Cs2AgCoI4Cl2 (C2/m)

Cs2AgCoI4Cl2 was built from Rb2AgCoCl6 (P-3m1; itself a constructed crystal) by replacing Rb by Cs, then replacing 66.7% of the Cl by I in an ordered pattern.

How was it computed?
Structure relaxed by HSE06 in the program VASP. Relaxed separately: r2SCAN (VASP) and the machine-learned potential SevenNet-l3i5+D3(BJ).

Computing times, on virtual CPUs of a shared Intel Xeon server
Method | k-points | One run
HSE06 (VASP) | 3×3×3 | not given
r2SCAN (VASP) | 5×5×4 | not given
rSCAN (GPAW) | 5×5×4 | 18 min on 8 CPUs
mTASK (VASP) | 5×5×4 | not given
M08-SO (VASP) | 3×3×2 | not given
SevenNet-l3i5+D3(BJ) | n/a | under 1 s on 1 CPU
One run is the wall time to compute the 10-atom cell from scratch, at fixed geometry with those k-points, plus any analysis of its bands, orbitals and charges, which differs between methods. Semilocal runs correct the energies, forces and stresses of HSE06 (VASP) for a coarse k-mesh, and a single run's time leaves them out.

The properties listed below are for a state with no moment on Co. Spin-orbit coupling is left out of the properties listed below, though the crystal holds I. The formation energy's elemental references include the I2 molecule. The HSE06 k-mesh is coarse, which can put its gap about 0.05 eV off.

Where are the atoms?
The crystal is monoclinic (C2/m). Its primitive cell in extended XYZ format, in Å:
10
Lattice="7.9255 -0.0097 0.5602 -3.9711 6.8588 -0.5602 0.5145 -0.2971 7.0795" pbc="T T T"
Cl -2.075 5.764 4.223
Cl 6.544 0.788 2.856
I 0.284 1.984 5.117
I 4.185 4.569 1.962
I 2.379 5.611 5.117
I 2.09 0.941 1.962
Co 0.257 -0.149 3.54
Cs 0.222 4.438 1.908
Cs 4.246 2.114 5.172
Ag 0 0 0

What does the calculation predict?
Property | HSE06 | r2SCAN | SevenNet-l3i5+D3(BJ)
Band gap (eV) | 1.48 | 0.63 | n/a
Formation energy (eV/atom) | −1.044 | −1.109 | −1.049
Volume per atom (Å³) | 38.19 | 36.63 | 34.48
Bulk modulus (GPa) | n/a | n/a | 14
Harmonic-mean hole mass (m_e) | 1.46 | n/a | n/a

In HSE06 the gap is indirect. M08-SO typically makes a semiconductor's gap 1.7 eV too wide. The hybrid M08-SO in the program VASP disagrees on the band gap, giving 3.73 eV.

What is known of its stability?
At 0 K, SevenNet-l3i5+D3(BJ) finds no imaginary vibration in a supercell of 80 atoms.